Relaxed point defects in Ta5C4Sn2 (P-3m1)

Each is one defect in a periodic cell, named by the atoms that it adds and removes. Nearby atoms may have rearranged, and its site needn't be the most stable one. Unless it was free, the lattice is the bulk crystal's, which may come from another functional.

One interstitial He atom (C36HeSn18Ta45), relaxed in r2SCAN with the lattice free:
100
Lattice="-4.7249 -8.1838 0 -4.7249 8.1838 0 0 -21.8234 -19.301" pbc="T T T"
C -4.725 -26.363 -18.066
C -6.294 -23.646 -18.066
C -3.156 -23.646 -18.066
C -7.86 -20.906 -18.052
C -4.725 -20.909 -18.066
C -1.59 -20.906 -18.052
C -6.295 -18.189 -18.066
C -3.154 -18.189 -18.066
C -4.725 -15.475 -18.052
Ta -4.725 -22.733 -16.754
Ta -7.875 -17.276 -16.754
Ta -1.574 -17.276 -16.754
Ta -6.296 -14.547 -16.778
Ta -3.153 -14.547 -16.778
Ta -4.725 -11.825 -16.778
Ta -6.301 -20.006 -16.739
Ta -3.148 -20.006 -16.739
Ta -4.725 -17.275 -16.739
C -6.31 -21.811 -15.455
C -3.14 -21.811 -15.455
C -7.869 -19.11 -15.455
C -4.725 -19.095 -15.467
C -1.581 -19.11 -15.455
C -6.284 -16.365 -15.455
C -3.166 -16.365 -15.455
C -4.725 -13.64 -15.47
C -4.725 -24.551 -15.429
Ta -4.725 -20.917 -14.273
Ta -6.302 -18.185 -14.273
Ta -3.147 -18.185 -14.273
Ta -7.861 -15.45 -14.285
Ta -1.588 -15.45 -14.285
Ta -4.725 -15.446 -14.3
Ta -6.29 -12.736 -14.3
Ta -3.16 -12.736 -14.3
Ta -4.725 -10.018 -14.285
Sn -6.327 -9.109 -11.9
Sn -3.123 -9.109 -11.9
Sn -4.725 -6.334 -11.9
Sn -4.725 -17.188 -11.816
Sn -7.798 -11.866 -11.816
Sn -1.652 -11.866 -11.816
He -4.725 -13.64 -11.388
Sn -6.941 -14.919 -10.235
Sn -2.508 -14.919 -10.235
Sn -4.725 -11.08 -10.235
Sn -7.894 -10.013 -7.677
Sn -1.556 -10.013 -7.677
Sn -4.725 -4.524 -7.677
Sn -4.725 -15.475 -7.625
Sn -6.314 -12.722 -7.625
Sn -3.136 -12.722 -7.625
Sn -4.725 -9.958 -7.515
Sn -6.262 -7.297 -7.515
Sn -3.188 -7.297 -7.515
Ta -4.725 -11.819 -5.151
Ta -7.873 -6.366 -5.151
Ta -1.576 -6.366 -5.151
Ta -6.317 -9.103 -5.125
Ta -3.133 -9.103 -5.125
Ta -4.725 -6.345 -5.125
Ta -6.29 -3.631 -5.148
Ta -3.16 -3.631 -5.148
Ta -4.725 -0.921 -5.148
C -4.725 -8.184 -3.965
C -6.307 -5.456 -3.956
C -3.143 -5.456 -3.956
C -7.878 -2.734 -3.956
C -4.725 -2.728 -3.95
C -1.571 -2.734 -3.956
C -6.296 0.006 -3.956
C -3.154 0.006 -3.956
C -4.725 2.728 -3.967
Ta -7.873 -4.546 -2.675
Ta -4.725 -4.547 -2.679
Ta -1.577 -4.546 -2.675
Ta -6.3 -1.818 -2.679
Ta -3.149 -1.818 -2.679
Ta -4.725 0.907 -2.675
Ta -4.725 -9.997 -2.643
Ta -6.295 -7.277 -2.643
Ta -3.155 -7.277 -2.643
C -4.725 -6.354 -1.368
C -6.299 -3.636 -1.354
C -3.151 -3.636 -1.354
C -7.866 -0.915 -1.368
C -4.725 -0.911 -1.354
C -1.584 -0.915 -1.368
C -6.296 1.821 -1.356
C -3.154 1.821 -1.356
C -4.725 4.542 -1.356
Ta -4.725 -8.184 -0.063
Ta -6.279 -5.483 -0.058
Ta -3.171 -5.483 -0.058
Ta -7.888 -2.696 -0.058
Ta -4.725 -2.728 -0.053
Ta -1.561 -2.696 -0.058
Ta -6.334 -0.004 -0.058
Ta -3.116 -0.004 -0.058
Ta -4.725 2.728 -0.057
